Relaxed point defects in K2Sn2O3 (R-3m)

Each is one defect in a periodic cell, named by the atoms that it adds and removes. Nearby atoms may have rearranged, and its site needn't be the most stable one. Unless it was free, the lattice is the bulk crystal's, which may come from another functional.

O in place of one Sn atom (K16O25Sn15, charge +1, atomic moments summing to 0.7 μB), loosely relaxed in r2SCAN+rVV10:
56
Lattice="-5.9755 3.45 9.3919 -5.9755 -3.45 -9.3919 0 -6.8999 9.3919" pbc="T T T"
O -5.728 -1.906 -5.122
O -5.699 -3.357 -4.846
O -7.516 -5.719 -2.577
K -6.086 -3.446 -2.212
Sn -6.061 -6.779 -1.182
Sn -8.982 -1.693 -1.114
Sn -2.996 -1.705 -1.089
K -3.091 -5.164 -0.061
K -8.865 -5.134 -0.053
O -4.557 -7.793 -0.033
O -5.916 -5.152 0.042
O -7.58 -2.635 0.041
O -4.577 -2.462 -0.034
O -10.592 -2.32 -0.023
K -5.967 -10.209 0.055
O -2.807 -0.047 0.108
Sn -6.004 -3.4 1.093
K -5.986 -6.944 2.211
K -8.973 -1.638 2.246
K -3 -1.742 2.316
Sn -3.043 -5.212 3.547
Sn -8.956 -5.136 3.575
Sn -5.867 -0.001 3.635
O -10.326 -0.456 4.269
O -3.173 -3.425 4.529
K -8.973 -8.542 4.614
K -6.111 -3.563 4.62
O -4.154 -0.639 4.634
O -7.44 -6.099 4.651
O -4.469 -6.14 4.709
O -9.046 -3.357 4.654
K -0.116 -3.369 4.669
O -7.356 -0.916 4.752
Sn -5.965 -7.043 5.701
Sn -9.01 -1.611 5.706
Sn -3.43 -2.047 5.998
K -2.906 -5.262 6.996
K -9.021 -5.102 7.002
K -5.99 0.132 7.047
Sn -5.958 -3.354 8.221
O -4.57 -4.533 9.127
O -8.815 -6.82 9.265
O -1.536 -4.26 9.288
O -7.53 -4.083 9.3
O -7.586 0.63 9.298
K -6.002 -6.893 9.353
O -5.678 -1.713 9.399
Sn -8.938 -5.097 10.366
Sn -3.051 -5.114 10.363
Sn -5.987 0.03 10.419
K -5.973 -3.409 11.673
K -8.845 -5.09 13.97
O -4.456 -2.581 14.019
O -7.441 -2.492 14.007
O -5.985 -5.143 14.054
Sn -5.972 -3.39 15.113
